Relaxed point defects in Ga2SiSe (I-42d)

Each is one defect in a periodic cell, named by the atoms that it adds and removes. Nearby atoms may have rearranged, and its site needn't be the most stable one. Unless it was free, the lattice is the bulk crystal's, which may come from another functional.

One interstitial C atom (CGa24Se12Si12, charge +2), loosely relaxed in HSE06:
49
Lattice="2.8395 -8.5186 -5.7403 2.8395 8.5186 -5.7403 8.5186 -2.8395 5.7403" pbc="T T T"
Si 5.679 -0.01 -11.415
Si 5.398 -3.091 -8.767
Se 8.487 -0.026 -8.602
Si 5.636 2.859 -8.569
Ga 7.042 -1.751 -7.39
Ga 4.034 -4.205 -7.118
Ga 4.257 1.746 -6.962
Si 8.443 -2.835 -5.774
Se 5.651 -0.091 -5.844
Si 8.531 2.806 -5.759
Se 5.581 -5.67 -5.741
Se 11.33 -0.032 -5.714
Ga 7.286 1.289 -4.417
Ga 4.943 4.287 -4.391
Ga 7.196 -4.269 -4.341
Ga 12.786 -4.175 -4.284
Ga 9.792 -1.476 -4.313
Ga 4.085 -1.403 -4.343
C 3.032 4.267 -4.335
Ga 4.072 -7.106 -4.235
Si 8.457 -5.669 -2.884
Se 5.674 -2.809 -2.933
Si 8.508 -0.083 -2.882
Si 2.771 -0.004 -2.92
Si 8.518 5.685 -2.858
Se 5.823 2.733 -2.82
Se 11.309 2.834 -2.832
Se 11.351 -2.748 -2.742
Ga 4.383 -4.446 -1.55
Ga 9.885 -4.401 -1.459
Ga 9.77 1.382 -1.47
Ga 9.887 -10.129 -1.35
Ga 7.107 -6.994 -1.429
Ga 1.348 -1.256 -1.446
Ga 7.042 -1.283 -1.44
Ga 4.11 1.273 -1.422
Ga 7.106 4.461 -1.403
Se 3.094 -2.713 -0.149
Si 5.661 0.075 -0.058
Si 11.26 -5.647 0.031
Se 8.424 -2.88 -0.031
Se 8.459 2.884 0.024
Si 11.078 0.133 0.224
Ga 6.903 -4.283 1.45
Ga 6.885 1.467 1.418
Ga 10.038 -7.112 1.463
Ga 9.827 -1.487 1.499
Ga 4.5 -1.288 1.507
Se 8.359 -0.026 2.896

One interstitial C atom (CGa24Se12Si12, charge +1, atomic moments summing to 0.5 μB), loosely relaxed in HSE06:
49
Lattice="2.8395 -8.5186 -5.7403 2.8395 8.5186 -5.7403 8.5186 -2.8395 5.7403" pbc="T T T"
Si 5.657 0.029 -11.421
Si 5.636 -2.899 -8.623
Se 8.467 -0.007 -8.567
Si 5.631 2.799 -8.528
Ga 7.03 -1.59 -7.164
Ga 4.232 -4.136 -7.14
Ga 4.315 1.417 -7.087
Se 5.656 -5.704 -5.729
Si 2.827 -2.873 -5.681
Si 8.425 -2.861 -5.735
Se 11.329 -0.029 -5.709
Si 8.503 2.79 -5.682
Se 5.629 5.645 -5.702
Se 5.775 -0.04 -5.587
Ga 3.902 4.196 -4.471
Ga 7.213 -4.319 -4.285
Ga 4.131 -1.467 -4.256
Ga 9.8 -1.524 -4.337
Ga 4.094 -7.08 -4.247
Ga 12.921 -4.191 -4.194
Ga 7.422 1.398 -4.064
Se 5.592 2.85 -2.962
Si 8.501 -5.728 -2.856
Se 5.634 -2.943 -2.825
Se 11.326 -2.881 -2.81
Si 2.907 -0.022 -2.811
Si 8.696 -0.242 -2.649
Ga 6.932 4.498 -1.544
Ga 9.906 -10.11 -1.405
Ga 7.076 -6.977 -1.401
Ga 9.925 -4.483 -1.405
Ga 7.02 -1.396 -1.404
C 9.944 0.248 -1.406
Ga 4.289 1.324 -1.434
Ga 9.902 2.137 -1.419
Ga 4.204 -4.468 -1.348
Ga 1.504 -1.174 -1.3
Si 11.141 -0.272 -0.141
Se 8.511 -2.878 -0.002
Si 5.656 -0.013 -0.019
Se 8.338 3.083 0.094
Ga 6.876 -4.162 1.363
Ga 4.343 -1.379 1.446
Ga 10.067 -7.166 1.474
Ga 10.027 -1.544 1.538
Ga 6.921 1.329 1.48
Se 8.601 -5.416 2.794
Si 5.631 -2.799 2.859
Se 8.506 -0.041 2.906

One interstitial C atom (CGa24Se12Si12), loosely relaxed in HSE06:
49
Lattice="2.8395 -8.5186 -5.7403 2.8395 8.5186 -5.7403 8.5186 -2.8395 5.7403" pbc="T T T"
Si 5.649 0.021 -11.418
Si 5.617 -2.898 -8.642
Se 8.453 -0.006 -8.565
Si 5.594 2.781 -8.52
Ga 7.026 -1.619 -7.172
Ga 4.222 -4.118 -7.133
Ga 4.301 1.416 -7.037
Si 8.429 -2.894 -5.761
Se 5.651 -5.702 -5.728
Si 2.808 -2.862 -5.674
Se 11.325 -0.028 -5.725
Si 8.504 2.794 -5.679
Se 5.63 5.63 -5.685
Se 5.809 -0.071 -5.581
Ga 3.882 4.16 -4.468
Ga 9.744 -1.493 -4.377
Ga 7.212 -4.323 -4.285
Ga 4.138 -1.474 -4.251
Ga 4.071 -7.073 -4.246
Ga 12.882 -4.177 -4.189
Ga 7.455 1.367 -4.063
Se 5.595 2.832 -2.968
Si 8.515 -5.718 -2.851
Se 5.618 -2.97 -2.821
Se 11.307 -2.846 -2.817
Si 2.923 -0.045 -2.781
Si 8.729 -0.241 -2.639
Ga 6.939 4.475 -1.556
Ga 7.023 -1.367 -1.452
Ga 9.905 -10.11 -1.408
Ga 7.077 -6.967 -1.408
Ga 4.188 -4.491 -1.353
Ga 9.918 -4.442 -1.396
C 9.989 0.236 -1.439
Ga 4.303 1.319 -1.422
Ga 9.928 2.088 -1.43
Ga 1.512 -1.184 -1.284
Si 11.119 -0.272 -0.147
Se 8.519 -2.831 0.008
Si 5.673 -0.017 -0.01
Se 8.343 3.087 0.073
Ga 6.891 -4.138 1.342
Ga 4.346 -1.372 1.447
Ga 10.046 -7.153 1.494
Ga 6.936 1.342 1.473
Ga 10.09 -1.509 1.582
Se 8.608 -5.376 2.791
Si 5.628 -2.799 2.853
Se 8.507 -0.036 2.922

One interstitial C atom (CGa24Se12Si12, charge -1, atomic moments summing to 0.5 μB), loosely relaxed in HSE06:
49
Lattice="2.8395 -8.5186 -5.7403 2.8395 8.5186 -5.7403 8.5186 -2.8395 5.7403" pbc="T T T"
Si 5.684 -0.004 -11.438
Si 5.676 -2.919 -8.65
Se 8.471 -0.04 -8.559
Si 5.604 2.767 -8.518
Ga 4.266 -4.159 -7.181
Ga 6.939 -1.567 -7.139
Ga 4.237 1.384 -7.098
Se 5.666 -5.738 -5.727
Si 2.835 -2.932 -5.727
Si 8.36 -2.824 -5.725
Se 11.319 -0.053 -5.679
Se 5.68 -0.03 -5.669
Si 8.499 2.778 -5.658
Se 5.671 5.671 -5.709
Ga 3.934 4.213 -4.513
Ga 4.106 -1.452 -4.351
Ga 7.208 -4.324 -4.266
Ga 9.766 -1.552 -4.308
Ga 4.083 -7.105 -4.235
Ga 12.926 -4.249 -4.232
Ga 7.728 1.671 -3.707
Si 2.931 0.001 -2.856
Se 5.65 2.895 -2.899
Si 8.47 -5.758 -2.825
Se 5.604 -2.952 -2.832
Se 11.324 -2.924 -2.841
Si 8.502 5.665 -2.843
Si 8.723 -0.308 -2.606
Ga 9.354 2.238 -1.884
Ga 4.336 1.306 -1.463
Ga 9.914 -10.115 -1.389
Ga 7.05 -6.996 -1.366
Ga 9.917 -4.495 -1.405
Ga 7.036 -1.441 -1.401
Ga 1.516 -1.185 -1.376
C 9.896 0.398 -1.39
Ga 6.96 4.517 -1.427
Ga 4.199 -4.504 -1.342
Si 11.138 -0.145 -0.201
Se 8.542 -2.886 0.025
Si 5.686 -0.029 -0.011
Se 8.308 3.097 0.227
Ga 6.959 -4.26 1.436
Ga 10.092 -7.151 1.483
Ga 10.097 -1.484 1.47
Ga 4.404 -1.401 1.477
Ga 6.926 1.362 1.481
Se 8.713 -5.481 2.815
Se 8.512 -0.054 2.894

One interstitial C atom (CGa24Se12Si12, charge -2), loosely relaxed in HSE06:
49
Lattice="2.8395 -8.5186 -5.7403 2.8395 8.5186 -5.7403 8.5186 -2.8395 5.7403" pbc="T T T"
Si 5.349 -3.169 -8.792
Se 8.49 -0.042 -8.663
Si 5.603 2.825 -8.561
Ga 7.331 -2.142 -7.705
Ga 4.072 -4.104 -7.075
Ga 4.219 1.781 -6.87
Si 8.502 -2.907 -5.787
Se 5.575 -0.034 -5.803
Si 8.449 2.788 -5.784
Se 5.587 -5.681 -5.715
Si 14.129 -2.886 -5.684
Se 11.317 -0.038 -5.745
Ga 7.164 1.283 -4.42
Ga 4.036 -7.117 -4.274
Ga 7.213 -4.277 -4.34
Ga 9.737 -1.473 -4.327
Ga 4.034 -1.319 -4.328
C 3.221 4.261 -4.279
Ga 12.83 -4.191 -4.133
Ga 5.02 4.792 -3.833
Se 5.652 -2.808 -2.97
Si 8.462 -0.042 -2.96
Si 8.48 -5.688 -2.883
Si 2.715 0.053 -2.894
Se 11.26 2.841 -2.879
Si 8.417 5.623 -2.876
Se 5.828 2.588 -2.752
Se 11.274 -2.682 -2.726
Ga 7.062 -6.991 -1.454
Ga 4.299 -4.389 -1.542
Ga 1.34 -1.254 -1.451
Ga 7.035 -1.248 -1.485
Ga 9.839 1.229 -1.489
Ga 9.878 -10.18 -1.44
Ga 9.854 -4.371 -1.434
Ga 4.169 1.237 -1.425
Ga 7.088 4.281 -1.397
Se 3.074 -2.652 -0.261
Se 8.388 -2.851 -0.022
Si 5.689 0.065 -0.017
Se 8.563 2.848 0.033
Si 11.22 -5.622 0.073
Si 11.19 0.285 0.203
Ga 6.846 -4.289 1.404
Ga 4.483 -1.351 1.429
Ga 9.97 -1.367 1.389
Ga 6.968 1.472 1.407
Ga 10.007 -7.105 1.48
Se 8.389 -0.033 2.92

One interstitial C atom (CGa24Se12Si12, charge +4), loosely relaxed in HSE06:
49
Lattice="2.8395 -8.5186 -5.7403 2.8395 8.5186 -5.7403 8.5186 -2.8395 5.7403" pbc="T T T"
Si 5.423 -3.025 -8.783
Se 8.47 0.022 -8.611
Ga 7.096 -1.646 -7.341
Ga 4.098 -4.309 -7.116
Ga 4.303 1.634 -7.092
Si 8.464 -2.874 -5.754
Se 5.677 -0.051 -5.811
Si 2.849 -8.479 -5.731
Se 5.628 -5.711 -5.733
Se 11.333 0.009 -5.734
Ga 12.792 -4.104 -4.359
Ga 7.332 1.361 -4.402
Ga 4.851 4.248 -4.353
Ga 4.045 -7.089 -4.251
Ga 7.193 -4.286 -4.334
Ga 4.131 -1.437 -4.342
Ga 9.793 -1.432 -4.349
C 2.898 4.28 -4.326
Si 8.485 -5.675 -2.897
Si 2.785 -5.584 -2.852
Se 5.695 -2.817 -2.922
Si 8.515 -0.064 -2.88
Si 2.855 -0.03 -2.903
Se 11.328 -2.753 -2.79
Se 5.817 2.734 -2.809
Ga 9.763 1.501 -1.568
Ga 4.349 -4.399 -1.524
Ga 9.921 -4.411 -1.489
Ga 1.355 -1.234 -1.472
Ga 7.126 4.485 -1.485
Ga 9.873 -10.086 -1.378
Ga 7.114 -6.946 -1.43
Ga 7.077 -1.302 -1.442
Ga 4.171 1.25 -1.406
Se 8.511 -2.85 -0.054
Se 3.007 -2.728 -0.11
Si 5.708 0.055 -0.052
Si 5.699 -5.654 -0.035
Si 11.338 -5.639 -0.028
Se 8.467 2.93 0.01
Si 11.089 0.215 0.155
Ga 10.039 -7.075 1.394
Ga 6.943 -4.213 1.401
Ga 6.919 1.466 1.402
Ga 9.915 -1.521 1.537
Ga 4.445 -1.283 1.464
Se 8.491 -5.621 2.849
Si 5.692 -2.78 2.835
Se 8.424 -0.028 2.847

One interstitial C atom (CGa24Se12Si12, charge +3, atomic moments summing to 0.6 μB), loosely relaxed in HSE06:
49
Lattice="2.8395 -8.5186 -5.7403 2.8395 8.5186 -5.7403 8.5186 -2.8395 5.7403" pbc="T T T"
Si 5.68 0.005 -11.44
Si 5.395 -3.07 -8.775
Se 8.474 -0.015 -8.599
Si 5.628 2.883 -8.572
Ga 7.061 -1.712 -7.362
Ga 4.063 -4.264 -7.099
Ga 4.266 1.693 -7.013
Si 8.449 -2.865 -5.752
Se 5.655 -0.079 -5.824
Se 5.599 -5.7 -5.728
Se 11.328 -0.019 -5.715
Ga 7.302 1.311 -4.405
Ga 4.889 4.259 -4.351
Ga 7.185 -4.284 -4.324
Ga 12.784 -4.138 -4.311
Ga 9.786 -1.459 -4.322
Ga 4.103 -1.426 -4.333
C 2.958 4.256 -4.328
Ga 4.051 -7.108 -4.235
Si 8.463 -5.68 -2.881
Se 5.68 -2.819 -2.914
Si 8.502 -0.083 -2.872
Si 2.803 -0.027 -2.903
Se 11.31 2.853 -2.856
Se 11.329 -2.755 -2.757
Se 5.819 2.725 -2.803
Ga 4.361 -4.433 -1.529
Ga 9.894 -4.413 -1.466
Ga 1.343 -1.262 -1.452
Ga 9.756 1.432 -1.51
Ga 9.878 -10.113 -1.357
Ga 7.103 -6.981 -1.42
Ga 7.051 -1.298 -1.43
Ga 4.131 1.255 -1.408
Ga 7.115 4.464 -1.433
Se 3.041 -2.735 -0.116
Si 5.688 -5.694 -0.019
Si 11.291 -5.647 0.011
Se 8.464 -2.873 -0.032
Si 5.673 0.06 -0.048
Se 8.46 2.9 0.032
Si 11.073 0.153 0.192
Ga 10.038 -7.105 1.439
Ga 6.915 -4.258 1.434
Ga 6.892 1.462 1.417
Ga 9.858 -1.512 1.533
Ga 4.467 -1.297 1.493
Si 5.682 -2.815 2.868
Se 8.387 -0.024 2.88
